Relaxed structures from a DFT study of an O vacancy near the interface of amorphous SiO2 on monolayer MoS2

They can include metastable forms and reference structures, such as a clean host or a free molecule. Learned potentials proposed many of the starting structures, and made any amorphous part.

A periodic cell (H16Mo32O171S64Si82, charge +1, net moment 1 μB), relaxed in HSE06+D3(BJ):
365
Lattice="12.6898 10.9897 0 -12.6898 10.9897 0 0 0 22.2049" pbc="T T T"
S -0.706 2.765 1.527
S 2.463 2.766 1.542
S -2.295 5.515 1.538
S 0.878 5.515 1.529
S 4.044 5.508 1.532
S -3.887 8.273 1.545
S -0.723 8.258 1.532
S 2.465 8.262 1.549
S 5.632 8.262 1.523
S 8.809 8.269 1.52
S -11.81 11.01 1.542
S -5.474 11.007 1.542
S -2.301 11.005 1.526
S 0.873 11.016 1.526
S 4.042 11.018 1.521
S 7.215 11.016 1.519
S 10.394 11.005 1.518
S -7.06 13.753 1.54
S -3.885 13.75 1.527
S -0.711 13.759 1.52
S 2.46 13.771 1.528
S 5.635 13.768 1.531
S 8.806 13.76 1.527
S -5.475 16.494 1.531
S -2.293 16.502 1.523
S 0.882 16.511 1.532
S 4.05 16.511 1.548
S -0.712 19.247 1.532
S -5.475 5.515 1.551
S -7.054 8.263 1.553
S -8.644 11.008 1.557
S 2.474 19.252 1.573
Mo 0.874 1.851 3.075
Mo -3.883 4.593 3.073
Mo -0.704 4.599 3.065
Mo 2.46 4.601 3.074
Mo -5.465 7.35 3.084
Mo 0.868 7.345 3.068
Mo 4.05 7.34 3.064
Mo 7.227 7.346 3.053
Mo -2.3 7.353 3.07
Mo -10.234 10.098 3.094
Mo -7.051 10.093 3.088
Mo -3.884 10.094 3.076
Mo -0.71 10.094 3.061
Mo 2.46 10.105 3.066
Mo 5.629 10.102 3.056
Mo 8.8 10.091 3.053
Mo -8.641 12.847 3.085
Mo -5.468 12.843 3.074
Mo -2.296 12.84 3.062
Mo 0.876 12.846 3.061
Mo 4.046 12.848 3.059
Mo 7.22 12.842 3.063
Mo 10.39 12.838 3.06
Mo -7.06 15.587 3.071
Mo -3.88 15.583 3.06
Mo -0.71 15.592 3.058
Mo 2.461 15.592 3.078
Mo 5.631 15.587 3.083
Mo -2.303 18.335 3.059
Mo 0.869 18.333 3.079
Mo 4.057 18.333 3.095
Mo -0.714 21.081 3.065
S -0.718 2.769 4.591
S 2.456 2.772 4.616
S -5.464 5.51 4.616
S -2.292 5.514 4.593
S 0.872 5.517 4.609
S 4.048 5.517 4.609
S -7.046 8.262 4.629
S -3.88 8.266 4.617
S -0.71 8.269 4.605
S 2.461 8.267 4.599
S 5.643 8.259 4.579
S 8.801 8.262 4.593
S -11.832 11.013 4.618
S -8.64 11.014 4.621
S -5.461 11.016 4.617
S -2.294 11.006 4.591
S 0.873 11.017 4.603
S 4.046 11.026 4.591
S 7.217 11.009 4.595
S 10.379 10.998 4.579
S 5.633 13.749 4.608
S 8.808 13.747 4.604
S -7.05 13.763 4.615
S -3.875 13.758 4.605
S -0.708 13.766 4.583
S 2.461 13.754 4.605
S -5.463 16.507 4.596
S -2.3 16.502 4.591
S 0.865 16.5 4.612
S 4.047 16.496 4.625
S -0.724 19.249 4.606
S 2.455 19.248 4.623
H -1.858 6.338 6.694
H 4.922 8.839 6.713
H -7.824 11.148 6.917
H -1.038 17.71 7.106
O 10.763 12.359 7.158
O -1.784 12.469 7.167
O 4.6 9.536 7.29
H -1.729 11.535 7.374
H 10.643 11.451 7.445
O -1.796 6.554 7.634
O -1.914 3.929 7.692
O -7.449 11.466 7.743
O -1.789 15.012 7.698
H -2.482 19.472 7.688
O 0.395 2.666 7.788
H -2.353 8.201 7.788
O 9.688 9.297 7.753
O -1.744 17.694 7.757
O -2.843 9.037 7.895
O 0.546 13.723 7.872
Si -1.222 2.515 8.027
O 7.156 9.933 7.98
O -5.3 9.893 8.133
Si -1.083 13.607 8.055
Si 5.602 10.128 8.4
Si -1.962 5.257 8.609
O 5.209 11.676 8.624
Si -1.915 16.329 8.631
Si 8.395 9.204 8.718
Si -4.136 9.013 8.84
Si -6.63 10.535 8.757
O 3.047 13.183 8.798
Si 1.396 2.363 9.05
O 8.042 7.669 9.088
Si 1.5 13.377 9.147
O -4.687 7.545 9.198
O -3.401 5.283 9.336
O -3.405 16.375 9.266
O -7.51 9.35 9.409
O -6.106 5.396 9.516
Si 4.49 12.834 9.465
O 5.422 14.139 9.457
O -1.382 2.23 9.632
O -6.132 16.608 9.595
O 0.857 0.926 9.68
O -0.742 5.265 9.663
O -1.313 13.297 9.653
O -0.74 16.221 9.733
O 5.459 9.339 9.799
O 0.908 11.967 9.751
Si -4.657 17.247 9.816
Si -4.698 6.089 9.864
O -6.727 14.162 9.876
O -6.205 11.544 9.997
O 8.674 9.927 10.127
O 1.165 3.493 10.222
O 4.03 16.212 10.24
O -3.846 9.719 10.27
O 1.269 14.531 10.276
Si 5.475 15.511 10.293
Si -0.584 1.071 10.435
O 4.072 5.011 10.376
O 1.679 6.041 10.364
O 11.162 10.749 10.441
O 1.616 17.119 10.408
O -1.476 10.819 10.454
Si -0.537 12.133 10.472
Si -7.066 15.64 10.466
Si 0.522 4.932 10.599
O 3.782 7.555 10.696
Si -6.781 12.818 10.72
Si 0.55 15.931 10.651
O 3.613 18.728 10.712
Si -8.219 9.061 10.823
Si 4.531 8.92 11.028
O 4.321 12.469 11.03
Si 3.097 17.252 11.024
Si 3.126 6.147 11.051
Si -2.946 10.716 11.106
Si 9.663 10.742 11.071
O -3.612 12.233 11.124
O -9.22 10.278 11.193
O 9.116 12.269 11.184
O 3.415 10.055 11.316
O -8.229 12.665 11.353
O -4.565 17.206 11.438
O -4.655 6.047 11.483
O 5.771 15.34 11.88
O -0.244 1.471 11.967
O -2.194 6.02 11.989
O -7.098 8.954 12.002
O -0.239 12.52 12.015
O -2.141 16.962 11.998
Si 3.706 11.443 12.104
O -3.693 14.718 12.114
O -6.761 15.56 12.093
O 0.135 5.056 12.185
Si -8.983 11.501 12.209
O -5.847 13.194 12.176
O 0.169 16.008 12.241
O -3.54 3.683 12.277
O 5.499 8.758 12.321
Si -4.09 13.187 12.315
Si -3.579 5.304 12.419
O 6.977 13.167 12.439
Si 8.597 13.159 12.43
Si -3.574 16.349 12.366
O 0.699 10.1 12.519
O 0.756 21.061 12.53
O 9.688 10.1 12.562
O 3.076 16.983 12.628
O 3.035 5.943 12.66
O -0.218 7.657 12.717
O -2.899 10.239 12.654
O -10.354 12.141 12.72
O 2.355 12.102 12.678
O -0.195 18.615 12.76
Si -0.844 6.174 12.851
Si -11.89 11.656 12.891
Si 0.821 11.674 12.902
Si -0.808 17.13 12.895
Si 6.035 14.308 13.083
Si -6.658 14.398 13.185
O 4.756 11.064 13.278
Si -6.882 9.773 13.383
O -5.407 10.414 13.437
O -7.982 10.978 13.376
Si 0.647 8.79 13.458
Si 5.771 9.822 13.517
O 7.28 10.351 13.544
Si 0.669 19.762 13.484
O 2.149 8.208 13.693
O -3.806 12.441 13.712
O 2.166 19.186 13.739
Si 8.829 10.707 13.808
Si -3.886 10.79 13.818
O 9.046 12.326 13.765
O -8.027 13.847 13.795
O 4.664 13.764 13.751
O -3.829 16.559 13.93
O -3.824 5.651 13.964
Si 2.721 6.731 14.039
Si 2.725 17.691 14.037
O 6.857 14.955 14.331
O 0.364 0.886 14.416
O -1.272 6.02 14.409
O 0.405 11.887 14.435
O -5.658 14.643 14.404
O -1.288 16.967 14.433
O -7.038 8.831 14.66
O 1.573 6.005 14.942
O 4.11 6.824 14.876
O 5.499 9.083 14.914
O 0.031 9.301 14.881
O 1.562 16.927 14.888
O 4.078 17.754 14.932
O 0.027 20.281 14.888
Si -2.753 6.123 15.069
Si -2.776 17.02 15.075
O 9.333 10.066 15.181
O -3.426 10.215 15.227
Si 4.094 13.838 15.268
Si -8.621 13.879 15.323
O 2.824 14.797 15.282
O 2.862 3.909 15.351
O -3.286 7.593 15.475
O -3.355 18.449 15.53
Si 0.288 10.746 15.578
Si 0.235 21.739 15.57
Si -7.834 7.927 15.732
Si 4.799 7.947 15.811
O -9.122 12.429 15.78
O 3.653 12.385 15.799
Si 6.787 14.711 15.931
Si -5.846 14.548 16.039
Si 1.793 15.78 16.017
Si 1.777 4.857 16.067
O -2.719 5.12 16.327
Si 9.228 8.887 16.273
Si -3.46 8.977 16.276
O -7.432 14.409 16.285
O 5.222 14.46 16.26
O -2.726 15.975 16.3
O -11.077 10.747 16.405
O 1.681 10.707 16.378
O 7.626 13.389 16.377
O 0.503 3.937 16.503
O -8.901 8.854 16.516
O -0.878 11.22 16.547
O 11.731 11.207 16.504
O 0.52 14.889 16.518
O -5.08 13.233 16.576
O 3.654 8.654 16.7
O -5.279 4.952 16.786
O -6.774 7.391 16.846
O 5.919 7.359 16.842
O -5.246 15.83 16.814
Si -10.045 11.84 16.976
Si 2.712 11.796 16.969
O -4.87 9.136 17.072
O 7.833 9.096 17.088
O -2.212 9.006 17.278
O -2.195 19.905 17.252
O 2.359 5.499 17.436
O 2.411 16.458 17.356
Si -3.808 4.951 17.509
Si -3.767 15.875 17.532
O 9.578 12.098 17.596
O 1.862 2.043 17.718
O -3.025 12.068 17.686
O 1.91 12.984 17.703
Si 8.369 13.129 17.805
Si 0.582 3.037 17.877
Si 6.651 8.346 17.928
Si -6.045 8.389 17.921
Si -1.461 11.801 17.927
Si 11.131 11.813 17.865
Si 0.659 14 17.894
Si -8.832 9.464 18.018
O 3.629 11.001 18.026
O -9.091 11.062 18.012
Si -4.245 13.059 17.972
Si 3.833 9.399 18.127
O -0.742 2.184 18.203
O -3.679 3.551 18.294
O -0.667 13.168 18.274
O -3.636 14.508 18.373
O -3.529 6.157 18.513
O 5.417 9.237 18.533
O -7.272 9.304 18.498
O -3.478 17.124 18.473
O -0.062 8.441 18.722
O -0.054 19.492 18.727
Si -1.566 20.07 18.729
Si -1.55 9.08 18.751
H 6.769 11.881 18.787
O -9.986 8.759 18.887
O 7.329 12.643 18.938
Si 2.044 5.244 19.024
O 11.23 10.682 19.028
Si 2.121 16.253 18.955
O 0.928 4.053 19.085
O 2.689 8.797 19.087
O -1.356 10.666 19.084
H -5.726 11.778 19.089
O 1.054 15.024 19.079
O 7.393 7.737 19.226
O -5.31 7.81 19.233
O -5.202 12.574 19.174
H 4.035 15.221 19.489
Si 1.321 19.174 19.538
Si 1.277 8.175 19.617
O 1.481 17.571 19.599
Si -3.812 18.192 19.643
H 3.785 3.998 19.688
O 1.474 6.576 19.698
Si -3.839 7.243 19.663
O -2.624 8.327 19.712
O -2.617 19.296 19.703
O 3.388 4.856 19.831
O 3.496 15.965 19.752
O 0.932 8.827 21.046
O 1.097 19.832 20.987
O -3.906 6.604 21.132
O -3.864 17.524 21.1
H -4.682 6.116 21.412
H -4.654 17.067 21.395
H 1.596 8.764 21.739
H 1.753 19.68 21.674

A periodic cell (H16Mo32O171S64Si82), relaxed in HSE06+D3(BJ):
365
Lattice="12.6898 10.9897 0 -12.6898 10.9897 0 0 0 22.2049" pbc="T T T"
S -0.799 2.952 1.477
S 2.368 2.956 1.484
S -5.563 5.687 1.488
S -2.378 5.695 1.485
S 0.789 5.704 1.483
S 3.957 5.693 1.489
S -7.15 8.445 1.485
S -3.969 8.447 1.474
S -0.808 8.441 1.486
S 2.382 8.443 1.515
S 5.545 8.443 1.484
S 8.724 8.451 1.488
S -11.91 11.19 1.492
S -8.74 11.196 1.485
S -5.568 11.196 1.478
S -2.389 11.19 1.474
S 0.78 11.196 1.478
S 3.952 11.198 1.472
S 7.128 11.194 1.479
S 10.305 11.186 1.488
S -7.146 13.943 1.486
S -3.973 13.94 1.484
S -0.803 13.947 1.48
S 5.547 13.945 1.477
S 8.72 13.938 1.48
S 2.364 13.953 1.478
S -5.563 16.677 1.498
S -2.38 16.688 1.497
S 0.783 16.696 1.493
S 3.953 16.687 1.489
S -0.811 19.432 1.505
S 2.377 19.434 1.528
Mo 0.785 2.036 3.021
Mo -3.967 4.778 3.018
Mo -0.798 4.788 3.015
Mo 2.37 4.785 3.026
Mo -5.551 7.527 3.008
Mo -2.391 7.528 3.018
Mo 0.778 7.53 3.026
Mo 3.962 7.521 3.026
Mo 7.139 7.529 3.017
Mo -10.319 10.288 3.034
Mo -7.15 10.283 3.02
Mo -3.981 10.272 3.008
Mo -0.804 10.276 3.016
Mo 2.369 10.29 3.018
Mo 5.537 10.286 3.014
Mo 8.708 10.275 3.022
Mo -8.734 13.028 3.019
Mo -5.559 13.024 3.022
Mo -2.388 13.022 3.017
Mo 0.784 13.026 3.015
Mo 3.954 13.032 3.006
Mo 7.13 13.025 3.017
Mo 10.304 13.026 3.018
Mo -7.151 15.768 3.03
Mo -3.969 15.766 3.027
Mo -0.801 15.774 3.027
Mo 2.369 15.774 3.028
Mo 5.54 15.769 3.022
Mo -2.393 18.519 3.035
Mo 0.777 18.519 3.04
Mo 3.963 18.51 3.032
Mo -0.802 21.266 3.036
S -0.798 2.967 4.535
S -7.129 8.439 4.54
S -3.978 8.443 4.548
S 5.552 8.443 4.538
S -2.403 11.181 4.535
S 3.95 11.216 4.54
S -0.799 13.942 4.543
S 2.37 2.95 4.56
S -5.554 5.697 4.551
S -2.387 5.696 4.556
S 0.78 5.699 4.563
S 3.955 5.694 4.567
S -0.809 8.447 4.56
S 8.707 8.446 4.561
S 2.371 8.453 4.558
S -11.904 11.201 4.569
S -8.731 11.208 4.558
S -5.56 11.191 4.555
S 0.781 11.197 4.556
S 7.121 11.196 4.557
S 10.286 11.192 4.551
S -7.146 13.936 4.562
S -3.969 13.932 4.561
S 2.371 13.936 4.555
S 5.54 13.936 4.554
S 8.718 13.939 4.557
S -5.556 16.687 4.56
S -2.39 16.682 4.567
S 0.781 16.684 4.573
S 3.96 16.68 4.567
S -0.809 19.435 4.577
S 2.374 19.438 4.57
H 4.874 9.187 6.569
H -7.774 8.948 6.71
H 10.777 11.979 7.022
O -1.035 1.369 7.052
O -1.338 12.295 7.07
O 4.657 9.905 7.169
O -8.129 9.64 7.274
H -2.025 11.671 7.311
H -0.725 17.663 7.361
H -0.567 6.781 7.521
O -1.471 3.961 7.692
H -2.562 8.48 7.659
O 9.544 8.878 7.714
O -3.177 9.223 7.672
O -1.665 14.894 7.694
H -2.549 19.105 7.73
O -1.555 17.567 7.832
O -1.436 6.651 7.904
Si -0.916 13.505 8.041
O 0.71 13.703 7.96
Si -0.693 2.582 8.053
O 0.945 2.732 8.051
O 7.139 9.756 8.128
O -5.625 9.973 8.127
Si 5.592 10.081 8.465
Si -7.205 10.187 8.472
Si -1.704 5.239 8.678
Si -4.385 9.119 8.746
O -7.735 11.705 8.736
Si -1.797 16.186 8.668
Si 8.359 8.93 8.799
O 3.147 13.056 8.945
O 5.371 11.589 8.997
O -4.705 7.564 9.079
O -3.248 5.34 9.156
O -3.294 16.274 9.244
O 7.893 7.447 9.257
Si 1.588 13.247 9.255
Si 1.789 2.227 9.377
O -7.719 14.237 9.406
O -5.958 5.346 9.484
O 5.528 14.135 9.466
O -5.952 16.081 9.476
O -1.154 2.186 9.572
O 5.169 9.036 9.619
Si -8.513 12.845 9.594
Si 4.602 12.838 9.641
O -1.278 13.133 9.594
Si -4.562 6.107 9.747
O -7.367 9.328 9.822
O -11.657 11.813 9.828
O 0.938 11.822 9.752
O -0.664 16.021 9.802
Si -4.642 16.952 9.836
O -0.625 5.006 9.859
O 8.802 9.718 10.136
O -3.971 9.782 10.154
O 4.273 5.606 10.288
Si -7.237 15.512 10.271
Si 5.619 15.507 10.307
O 4.17 16.201 10.282
Si -0.474 1.001 10.441
O -1.499 10.67 10.43
O 11.227 10.714 10.407
Si -0.533 11.966 10.442
O 1.326 14.349 10.434
O 1.688 16.926 10.441
O 1.432 3.361 10.526
O 1.702 5.943 10.459
Si 0.61 15.768 10.749
Si 0.66 4.762 10.8
O 3.56 18.66 10.768
O 3.296 7.876 11.025
Si 4.39 9.029 11.013
Si 9.729 10.648 11.034
Si 3.11 6.301 11.142
Si -8.266 8.96 11.085
Si -2.994 10.641 11.069
O 9.114 12.162 11.11
Si 3.15 17.154 11.071
O 3.53 10.372 11.215
O -3.563 12.166 11.165
O -8.376 12.538 11.189
O 4.419 12.738 11.25
O -4.451 6.065 11.363
O -9.308 10.148 11.399
O -4.58 16.892 11.454
O -6.964 15.223 11.842
O 5.935 15.353 11.899
O -0.241 1.422 11.992
O -2.043 5.923 12.008
O -0.234 12.373 11.98
O -2.121 16.911 12.028
O -3.496 3.623 12.143
O 5.489 8.879 12.201
Si -8.987 11.485 12.249
Si 3.78 11.614 12.213
Si -3.468 5.244 12.338
O -7.26 8.746 12.341
Si 8.642 13.1 12.349
O -3.471 14.567 12.264
O 0.199 15.937 12.322
O 0.253 4.939 12.375
O -5.686 13.107 12.428
Si -4.065 13.071 12.412
O 7.022 13.124 12.431
Si -3.511 16.186 12.423
O 9.761 10.059 12.55
O -2.962 10.023 12.57
O 0.844 10.031 12.557
O 0.731 21.024 12.562
O 3.103 5.9 12.72
O 3.121 16.893 12.678
O -0.096 7.567 12.772
O -10.358 12.093 12.831
O 2.368 12.16 12.762
O -0.158 18.56 12.764
Si -0.743 6.096 12.941
Si -11.896 11.615 12.94
Si 0.854 11.621 12.908
Si -0.79 17.084 12.924
Si -6.656 14.232 13.063
Si 6.105 14.28 13.091
O -7.917 11.039 13.381
O 4.785 11.084 13.371
Si 0.739 8.73 13.507
Si -6.913 9.775 13.545
Si 5.809 9.827 13.478
O -5.392 10.274 13.511
O 7.33 10.335 13.502
Si 0.691 19.713 13.497
O 9.114 12.302 13.697
O 2.202 19.152 13.721
O 2.227 8.16 13.815
Si -3.845 10.631 13.798
Si 8.885 10.685 13.772
O -3.627 12.248 13.752
O -8.016 13.693 13.765
O 4.707 13.777 13.756
O -3.765 5.545 13.887
O -3.78 16.525 13.967
Si 2.78 6.665 14.109
Si 2.772 17.669 14.052
O -5.84 14.911 14.298
O 0.382 11.837 14.425
O 6.921 14.871 14.37
O 0.313 0.831 14.455
O -1.253 5.992 14.476
O -1.255 16.966 14.473
O 5.576 8.986 14.823
O -7.137 9.019 14.94
O 0.054 9.249 14.892
O 1.603 16.944 14.931
O 4.137 17.764 14.925
O 0.067 20.211 14.921
O 1.618 5.931 14.988
O 4.159 6.749 14.958
Si -2.766 6.003 15.066
Si -2.751 17.021 15.102
O -3.361 10.019 15.188
O 9.372 10.074 15.168
O 2.829 3.76 15.289
Si -8.587 13.796 15.281
Si 4.109 13.829 15.268
O 2.866 14.82 15.291
O -3.38 7.417 15.538
O -3.34 18.461 15.529
Si 0.264 10.706 15.572
Si 0.274 21.672 15.601
Si -7.866 7.906 15.844
Si 4.856 7.932 15.801
O -9.027 12.354 15.841
O 3.606 12.385 15.774
Si -5.893 14.677 15.902
Si 6.814 14.632 15.967
Si 1.81 15.772 16.032
Si 1.825 4.74 16.067
O -2.742 4.962 16.298
Si -3.466 8.842 16.279
Si 9.246 8.9 16.264
O -5.049 13.353 16.341
O -7.452 14.428 16.254
O 5.246 14.389 16.282
O -11.006 10.688 16.378
O 1.644 10.705 16.401
O 7.647 13.311 16.429
O -2.712 16.012 16.359
O 0.53 3.872 16.547
O -0.933 11.155 16.509
O 0.521 14.878 16.483
O 3.724 8.722 16.642
O 11.812 11.129 16.593
O -9.011 8.646 16.712
O -5.278 4.878 16.832
O -5.275 15.905 16.762
O -6.767 7.33 16.901
O 5.952 7.389 16.877
Si -9.988 11.77 16.994
Si 2.679 11.805 16.96
O -4.851 9.074 17.108
O 7.847 9.142 17.069
O -2.194 8.872 17.251
O -2.203 19.899 17.277
O 2.472 5.353 17.425
O 2.406 16.408 17.403
Si -3.793 4.874 17.523
Si -3.825 15.882 17.524
O -3.092 12.074 17.569
O 9.639 12.062 17.619
O 1.896 1.961 17.736
O 1.881 12.99 17.703
Si -4.33 13.069 17.777
Si 8.408 13.061 17.849
Si 0.637 2.973 17.918
Si 6.678 8.402 17.933
Si -1.542 11.779 17.854
Si 11.185 11.766 17.923
Si 0.604 13.984 17.859
Si -6.026 8.331 17.961
O 3.615 11.031 18.017
Si -8.842 9.38 18.145
Si 3.86 9.433 18.09
O -9.076 10.978 18.059
O -0.725 13.138 18.195
O -0.692 2.135 18.274
O -3.673 3.494 18.348
O -3.738 14.483 18.32
O -3.476 6.107 18.486
O 5.442 9.304 18.52
O -3.551 17.086 18.531
O -7.256 9.237 18.557
O -0.035 8.477 18.692
Si -1.551 9.048 18.718
H -5.933 11.766 18.683
O -0.038 19.45 18.702
Si -1.55 20.033 18.745
H 6.811 11.792 18.808
O -5.381 12.524 18.874
Si 2.108 5.201 19.011
O 2.723 8.781 19.027
O -1.458 10.65 19.022
O 7.389 12.535 18.985
Si 2.063 16.196 18.988
O 1.011 3.994 19.117
O -9.976 8.757 19.104
O 11.248 10.636 19.091
O 0.95 15.004 19.065
O 7.416 7.822 19.242
O -5.277 7.734 19.259
O 1.484 6.556 19.588
Si 1.309 8.159 19.556
H 3.923 15.09 19.554
O 1.459 17.529 19.634
Si 1.285 19.131 19.597
H 3.95 4.118 19.673
Si -3.792 7.18 19.651
O -2.585 8.272 19.708
Si -3.825 18.196 19.668
O -2.58 19.242 19.724
O 3.402 15.846 19.822
O 3.435 4.897 19.881
O 0.98 8.781 21.002
O 0.925 19.755 21.035
O -3.85 6.519 21.113
O -3.92 17.567 21.141
H -4.661 6.102 21.409
H -4.725 17.128 21.419
H 1.649 8.72 21.691
H 1.592 19.712 21.728
